Relaxed crystal structures

Li2CuO2 (Immm), relaxed in HSE06:
{"group": "Immm", "cell": {"a": 3.639, "b": 2.857, "c": 9.346}, "sites": [["Cu", "2a", 0, 0, 0], ["Li", "4i", 0, 0, 0.2859], ["O", "4j", 0.5, 0, 0.3576]]}

Fr2Cu3O4 (R-3m), relaxed in r2SCAN:
{"group": "R-3m", "cell": {"a": 5.219, "c": 22.732}, "sites": [["Cu", "9e", 0.5, 0, 0], ["Fr", "6c", 0, 0, 0.1093], ["O", "6c", 0, 0, 0.2779], ["O", "6c", 0, 0, 0.3879]]}

Cs3Cu6O8 (P2/m), relaxed in r2SCAN:
{"group": "P2/m", "cell": {"a": 6.953, "b": 4.985, "c": 9.405, "beta": 107.85}, "sites": [["Cs", "1a", 0, 0, 0], ["Cs", "2n", 0.1097, 0.5, 0.3538], ["Cu", "1e", 0.5, 0.5, 0], ["Cu", "1g", 0.5, 0, 0.5], ["Cu", "4o", 0.4794, 0.2472, 0.7479], ["O", "2m", 0.2993, 0, 0.6109], ["O", "2m", 0.3289, 0, 0.2948], ["O", "2n", 0.308, 0.5, 0.8151], ["O", "2n", 0.3296, 0.5, 0.116]]}

BaCuO2 (Cmcm), relaxed in r2SCAN:
{"group": "Cmcm", "cell": {"a": 4.485, "b": 11.162, "c": 5.751}, "sites": [["Ba", "4c", 0, 0.6904, 0.25], ["Cu", "4c", 0, -0.0077, 0.25], ["O", "8f", 0, 0.118, 0.0085]]}

BaCuO2 (Cmcm), relaxed in HSE06:
{"group": "Cmcm", "cell": {"a": 5.914, "b": 9.156, "c": 4.82}, "sites": [["Ba", "4c", 0, 0.3497, 0.25], ["Cu", "4a", 0, 0, 0], ["O", "8g", 0.2228, 0.0873, 0.25]]}

BaCuO2 (P4/mmm), relaxed in r2SCAN:
{"group": "P4/mmm", "cell": {"a": 3.967, "c": 3.83}, "sites": [["Ba", "1d", 0.5, 0.5, 0.5], ["Cu", "1a", 0, 0, 0], ["O", "2f", 0, 0.5, 0]]}
